Relaxed structures: Cu(111) on SnO2(100) (rutile structure)

The metal film is strained to fit the substrate, and the learned potential PET-MAD placed it. DFT then relaxed the substrate's upper half and the film's two nearest planes, with the rest of the film rigid.

The substrate's slab alone (32 O and 16 Sn atoms), relaxed in r2SCAN+rVV10:
48
Lattice="0 6.3949 0 -9.4919 0 0 0 0 27.9765" pbc="T T F"
O -8.82 1.599 5.5
O -4.074 1.599 5.5
O -8.82 4.796 5.5
O -4.074 4.796 5.5
Sn -9.429 0 6.531
Sn -4.683 0 6.531
Sn -9.429 3.198 6.531
Sn -4.683 3.198 6.531
O -5.791 1.599 7.392
O -1.045 1.599 7.392
O -5.791 4.796 7.392
O -1.045 4.796 7.392
O -8.089 0 8.046
O -3.343 0 8.046
O -8.089 3.197 8.046
O -3.343 3.197 8.046
Sn -7.12 1.599 8.936
Sn -2.374 1.599 8.936
Sn -7.12 4.796 8.936
Sn -2.374 4.796 8.936
O -6.197 0 9.857
O -1.451 0 9.857
O -6.197 3.197 9.857
O -1.451 3.197 9.857
O -8.57 1.599 10.386
O -3.824 1.599 10.386
O -8.57 4.796 10.386
O -3.824 4.796 10.386
Sn -4.747 0 11.308
Sn -0.001 0 11.308
Sn -4.747 3.197 11.308
Sn -0.001 3.197 11.308
O -5.716 1.599 12.197
O -0.97 1.599 12.197
O -5.716 4.796 12.197
O -0.97 4.796 12.197
O -8.164 0 12.85
O -3.418 0 12.85
O -8.164 3.197 12.85
O -3.418 3.197 12.85
Sn -7.056 1.599 13.711
Sn -2.31 1.599 13.711
Sn -7.056 4.796 13.711
Sn -2.31 4.796 13.711
O -6.449 0 14.743
O -1.703 0 14.743
O -6.449 3.197 14.743
O -1.703 3.197 14.743

The strained film alone (44 Cu atoms), relaxed in r2SCAN+rVV10:
44
Lattice="0 6.3949 0 -9.4919 0 0 0 0 27.9765" pbc="T T F"
Cu -2.36 0.485 17.045
Cu -4.949 1.066 17.045
Cu -7.538 1.647 17.045
Cu -0.635 2.229 17.045
Cu -3.223 2.81 17.045
Cu -5.812 3.391 17.045
Cu -8.401 3.973 17.045
Cu -1.498 4.554 17.045
Cu -4.086 5.135 17.045
Cu -6.675 5.717 17.045
Cu -9.264 6.298 17.045
Cu -3.78 0.241 19.072
Cu -6.369 0.822 19.072
Cu -8.958 1.403 19.072
Cu -2.055 1.985 19.072
Cu -4.643 2.566 19.072
Cu -7.232 3.147 19.072
Cu -0.329 3.729 19.072
Cu -2.918 4.31 19.072
Cu -5.506 4.891 19.072
Cu -8.095 5.473 19.072
Cu -1.192 6.054 19.072
Cu -7.792 0.566 21.111
Cu -0.889 1.148 21.111
Cu -3.478 1.729 21.111
Cu -6.066 2.311 21.111
Cu -8.655 2.892 21.111
Cu -1.752 3.473 21.111
Cu -4.34 4.055 21.111
Cu -6.929 4.636 21.111
Cu -0.026 5.217 21.111
Cu -2.615 5.799 21.111
Cu -5.203 6.38 21.111
Cu -9.23 0.179 23.167
Cu -2.327 0.76 23.167
Cu -4.916 1.342 23.167
Cu -7.505 1.923 23.167
Cu -0.601 2.504 23.167
Cu -3.19 3.086 23.167
Cu -5.779 3.667 23.167
Cu -8.367 4.248 23.167
Cu -1.464 4.83 23.167
Cu -4.053 5.411 23.167
Cu -6.642 5.992 23.167
